Relaxed surfaces of Rh2Ge (Fm-3m)

Miller indices refer to the conventional cell with roughly a = 5.7 Å. A slab's termination, or an adsorbate's site, needn't be the most stable one. Unless it was free, the lattice is the bulk crystal's, which may come from another functional.

A (111) slab (5 Ge and 10 Rh atoms), relaxed in r2SCAN:
15
Lattice="4.0321 0 0 -2.016 3.4919 0 0 0 29.1547" pbc="T T F"
Rh 2.016 1.164 7.258
Ge 0 0 7.997
Rh 0 2.328 8.86
Rh 0 0 10.482
Ge 0 2.328 11.301
Rh 2.016 1.164 12.108
Rh 0 2.328 13.762
Ge 2.016 1.164 14.577
Rh 0 0 15.393
Rh 2.016 1.164 17.047
Ge 0 0 17.854
Rh 0 2.328 18.673
Rh 0 0 20.295
Ge 0 2.328 21.157
Rh 2.016 1.164 21.896

A (210) slab (10 Ge and 20 Rh atoms), relaxed in r2SCAN:
30
Lattice="5.7022 0 0 -2.8511 6.3753 0 0 0 27.0905" pbc="T T F"
Ge 0.004 4.014 7.873
Rh 1.369 2.055 8.509
Rh 4.341 2.055 8.512
Rh 0.004 6.351 8.636
Ge 0.003 0.051 9.005
Rh -1.48 4.48 9.765
Rh 1.486 4.479 9.766
Ge 2.853 2.517 10.417
Rh 1.421 0.622 10.969
Rh 4.286 0.622 10.968
Ge 0.002 5.108 11.669
Rh -1.417 3.185 12.291
Rh 1.419 3.185 12.291
Ge 0.001 1.269 12.897
Rh -1.44 5.737 13.545
Rh 1.44 5.738 13.546
Ge 2.85 3.831 14.194
Rh 1.432 1.916 14.8
Rh 4.269 1.915 14.799
Ge -0.002 6.367 15.422
Rh -1.435 4.478 16.122
Rh 1.43 4.478 16.122
Ge -0.002 2.583 16.674
Rh 1.365 0.621 17.324
Rh 4.331 0.62 17.325
Ge 2.848 5.05 18.085
Rh -0.004 5.124 18.455
Rh 1.482 3.045 18.581
Rh 4.212 3.045 18.579
Ge 2.847 1.086 19.217

A (110) slab (8 Ge and 16 Rh atoms), relaxed in r2SCAN:
24
Lattice="4.0321 0 0 0 5.7022 0 0 0 28.4522" pbc="T T F"
Ge 0 0 7.201
Rh 2.016 1.489 7.198
Rh 2.016 4.213 7.198
Rh 0 1.427 9.198
Ge 2.016 2.851 9.22
Rh 0 4.275 9.198
Ge 0 0 11.201
Rh 2.016 1.42 11.208
Rh 2.016 4.282 11.208
Rh 0 1.426 13.213
Ge 2.016 2.851 13.223
Rh 0 4.276 13.213
Ge 0 0 15.23
Rh 2.016 1.425 15.239
Rh 2.016 4.277 15.239
Rh 0 1.431 17.244
Rh 0 4.271 17.244
Ge 2.016 2.851 17.251
Ge 0 0 19.232
Rh 2.016 1.424 19.254
Rh 2.016 4.279 19.254
Rh 0 1.362 21.254
Ge 2.016 2.851 21.251
Rh 0 4.34 21.254

A (311) slab (18 Ge and 36 Rh atoms), relaxed in r2SCAN with the first 26 atoms held:
54
Lattice="6.9837 0 0 2.3279 7.7208 0 0 0 29.8135" pbc="T T F"
Rh 4.656 0.702 11.468
Rh 5.82 4.562 11.468
Rh 6.984 2.106 12.328
Rh 8.148 5.966 12.328
Ge 4.656 2.808 12.758
Ge 5.82 6.668 12.758
Rh 2.328 3.509 13.187
Rh 3.492 7.37 13.187
Rh 3.492 1.053 14.047
Rh 4.656 4.913 14.047
Ge 1.164 1.755 14.477
Ge 2.328 5.615 14.477
Rh 5.82 2.457 14.907
Rh 6.984 6.317 14.907
Rh 0 0 15.766
Rh 1.164 3.86 15.766
Ge 4.656 0.702 16.196
Ge 5.82 4.562 16.196
Rh 2.328 1.404 16.626
Rh 3.492 5.264 16.626
Rh 4.656 2.808 17.486
Rh 5.82 6.668 17.486
Ge 2.328 3.509 17.915
Ge 3.492 7.37 17.915
Rh 5.82 0.351 18.345
Rh 6.984 4.211 18.345
Rh 3.499 5.314 7.351
Ge 6.756 2.178 7.731
Ge 8.107 5.993 7.683
Rh 4.496 2.923 8.04
Rh 5.724 6.631 8.03
Rh 5.767 0.358 8.885
Rh 6.948 4.248 8.882
Ge 3.467 1.049 9.259
Ge 4.631 4.932 9.412
Rh 1.15 1.767 9.68
Rh 2.298 5.626 9.79
Rh 3.471 3.124 10.623
Rh 4.649 7.064 10.617
Ge 0.004 0.015 11.029
Ge 1.165 3.848 11.03
Rh 2.379 5.606 19.114
Rh 1.091 1.76 19.213
Ge 5.71 2.479 19.582
Ge 7.047 6.326 19.726
Rh 3.336 3.208 20.148
Rh 4.696 7.082 20.064
Rh 5.621 4.586 20.804
Rh 4.493 0.835 20.896
Rh 9.191 7.541 20.982
Rh 8.174 4.596 21.249
Ge 2.131 1.444 21.4
Ge 3.448 5.413 21.39
Rh 6.885 2.356 21.679

A (100) slab (10 Ge and 20 Rh atoms), relaxed in r2SCAN with the first 12 atoms held:
30
Lattice="5.7022 0 0 0 5.7022 0 0 0 27.1699" pbc="T T F"
Rh 1.426 1.426 11.447
Rh 4.277 1.426 11.447
Rh 1.426 4.277 11.447
Rh 4.277 4.277 11.447
Ge 0 0 12.872
Ge 2.851 2.851 12.872
Rh 1.426 1.426 14.298
Rh 4.277 1.426 14.298
Rh 1.426 4.277 14.298
Rh 4.277 4.277 14.298
Ge 2.851 0 15.723
Ge 0 2.851 15.723
Ge 0 0 7.312
Ge 2.851 2.851 7.312
Rh 1.426 1.425 8.596
Rh 4.277 1.426 8.596
Rh 1.425 4.276 8.597
Rh 4.276 4.277 8.596
Ge 2.851 0 10.012
Ge 0 2.851 10.012
Rh 1.423 1.426 17.142
Rh 4.275 1.424 17.142
Rh 1.427 4.278 17.142
Rh 4.278 4.274 17.142
Ge 2.85 2.851 18.559
Ge 0 5.701 18.559
Rh 3.833 0.982 19.819
Rh 0.981 1.868 19.819
Rh 4.719 3.832 19.819
Rh 1.87 4.721 19.82

A (331) slab (10 Ge and 20 Rh atoms), relaxed in r2SCAN:
30
Lattice="4.0321 0 0 2.016 8.7877 0 0 0 26.7677" pbc="T T F"
Rh 2.016 1.313 7.261
Ge 2.016 8.76 7.574
Rh 4.032 7.306 7.933
Rh 4.032 4.702 8.45
Ge 2.016 3.256 8.741
Rh 4.032 1.88 9.152
Rh 2.016 7.848 9.842
Ge 4.032 6.45 10.187
Rh 2.016 5.06 10.422
Rh 2.016 2.31 11.069
Ge 4.032 0.934 11.428
Rh 4.032 8.336 11.766
Rh 4.032 5.533 12.43
Ge 2.016 4.149 12.714
Rh 4.032 2.771 13.048
Rh 4.032 0.004 13.72
Ge 4.032 7.414 14.054
Rh 2.016 6.03 14.338
Rh 2.016 3.227 15.001
Ge 4.032 1.841 15.339
Rh 2.016 0.465 15.699
Rh 4.032 6.503 16.346
Ge 2.016 5.112 16.58
Rh 4.032 3.715 16.926
Rh 4.032 0.895 17.616
Ge 4.032 8.307 18.027
Rh 2.016 6.861 18.318
Rh 2.016 4.257 18.834
Ge 4.032 2.803 19.194
Rh 2.016 1.462 19.507

A (211) slab (10 Ge and 20 Rh atoms), relaxed in r2SCAN with the first 9 atoms held:
30
Lattice="4.0321 0 0 0 9.8765 0 0 0 25.9796" pbc="T T F"
Ge 2.016 0 11.826
Rh 2.016 2.469 11.826
Rh 2.016 7.407 11.826
Rh 0 4.115 12.99
Ge 0 6.584 12.99
Rh 0 9.053 12.99
Rh 2.016 0.823 14.154
Ge 2.016 3.292 14.154
Rh 2.016 5.761 14.154
Ge 0 0.136 8.344
Rh 0 2.789 8.261
Rh 0 7.578 8.372
Rh 2.016 1.688 9.092
Ge 2.016 6.644 9.426
Rh 2.016 9.062 9.537
Rh 2.016 4.253 9.566
Rh 0 5.851 10.633
Rh 0 0.865 10.716
Ge 0 3.404 10.684
Rh 0 2.479 15.285
Rh 0 7.412 15.31
Ge 0 9.853 15.326
Rh 2.016 4.142 16.432
Ge 2.016 6.586 16.493
Rh 2.016 9.034 16.517
Rh 0 0.905 17.596
Ge 0 3.382 17.63
Rh 0 5.793 17.61
Ge 2.016 0.231 18.671
Rh 2.016 2.597 18.739

A (100) slab (20 Ge and 40 Rh atoms), relaxed in r2SCAN with the first 24 atoms held:
60
Lattice="5.7022 0 0 0 11.4044 0 0 0 27.1699" pbc="T T F"
Rh 1.426 1.426 11.447
Rh 4.277 1.426 11.447
Rh 1.426 4.277 11.447
Rh 4.277 4.277 11.447
Rh 1.426 7.128 11.447
Rh 4.277 7.128 11.447
Rh 1.426 9.979 11.447
Rh 4.277 9.979 11.447
Ge 0 0 12.872
Ge 2.851 2.851 12.872
Ge 0 5.702 12.872
Ge 2.851 8.553 12.872
Rh 1.426 1.426 14.298
Rh 4.277 1.426 14.298
Rh 1.426 4.277 14.298
Rh 4.277 4.277 14.298
Rh 1.426 7.128 14.298
Rh 4.277 7.128 14.298
Rh 1.426 9.979 14.298
Rh 4.277 9.979 14.298
Ge 2.851 0 15.723
Ge 0 2.851 15.723
Ge 2.851 5.702 15.723
Ge 0 8.553 15.723
Ge 5.702 0 7.311
Ge 2.851 2.851 7.31
Ge 0 5.701 7.309
Ge 2.85 8.554 7.311
Rh 1.425 1.426 8.596
Rh 4.277 1.425 8.598
Rh 1.425 4.276 8.595
Rh 4.277 4.276 8.592
Rh 1.426 7.127 8.595
Rh 4.277 7.127 8.594
Rh 1.424 9.979 8.596
Rh 4.275 9.98 8.596
Ge 2.85 0 10.011
Ge 0 2.853 10.012
Ge 2.852 5.701 10.009
Ge 5.701 8.553 10.01
Rh 1.438 1.389 17.092
Rh 4.198 4.194 17.133
Rh 1.359 7.087 17.107
Rh 4.218 7.137 17.122
Rh 4.362 1.421 17.178
Rh 1.424 4.205 17.209
Rh 1.34 10.034 17.211
Rh 4.242 9.987 17.209
Ge 5.593 5.653 18.454
Ge 2.707 8.517 18.509
Ge 2.825 2.692 18.724
Ge 5.569 11.374 18.832
Rh 2.917 0.14 18.99
Rh 0.452 2.297 19.344
Rh 1.773 4.813 19.831
Rh 3.685 6.676 19.792
Rh 0.906 7.351 19.825
Rh 4.417 4.111 19.854
Rh 4.585 9.233 19.857
Rh 1.412 9.891 20.073
